Relaxed crystal structures

Mg2MnO3 (P-3m1), relaxed in r2SCAN+U:
{"group": "P-3m1", "cell": {"a": 3.022, "c": 7.479}, "sites": [["Mn", "1a", 0, 0, 0], ["Mg", "2d", "2/3", "1/3", 0.3385], ["O", "2d", "1/3", "2/3", 0.1804], ["O", "1b", 0, 0, 0.5]]}

Ni2MnO3 (P-3m1), relaxed in r2SCAN+U:
{"group": "P-3m1", "cell": {"a": 3.02, "c": 7.364}, "sites": [["Mn", "1a", 0, 0, 0], ["Ni", "2d", "2/3", "1/3", 0.3388], ["O", "2d", "1/3", "2/3", 0.1779], ["O", "1b", 0, 0, 0.5]]}

Mg3NiMn2O6 (P-3m1), relaxed in r2SCAN+U:
{"group": "P-3m1", "cell": {"a": 6.041, "c": 7.452}, "sites": [["Mn", "1a", 0, 0, 0], ["Mn", "3e", 0.5, 0, 0], ["Ni", "2d", "1/3", "2/3", 0.3366], ["Mg", "6i", 0.8328, 0.1672, 0.3397], ["O", "2d", "2/3", "1/3", 0.1802], ["O", "6i", 0.1653, 0.8347, 0.1793], ["O", "1b", 0, 0, 0.5], ["O", "3f", 0.5, 0, 0.5]]}

Mg2MnO3 (C2/m), relaxed in r2SCAN+U:
{"group": "C2/m", "cell": {"a": 5.251, "b": 9.09, "c": 5.27, "beta": 109.45}, "sites": [["Mn", "4g", 0, 0.1666, 0], ["Mg", "2b", 0, 0.5, 0], ["Mg", "2c", 0, 0, 0.5], ["Mg", "4h", 0, 0.6665, 0.5], ["O", "4i", 0.2621, 0, 0.2567], ["O", "8j", 0.2493, 0.3378, 0.262]]}

Mg2MnO3 (Cmc21), relaxed in r2SCAN+U:
{"group": "Cmc2_1", "cell": {"a": 9.949, "b": 5.748, "c": 5.171}, "sites": [["Mg", "8b", 0.1682, 0.3361, 0], ["Mn", "4a", 0, 0.8344, -0.0043], ["O", "8b", 0.1727, 0.3381, 0.3828], ["O", "4a", 0, 0.8187, 0.3963]]}
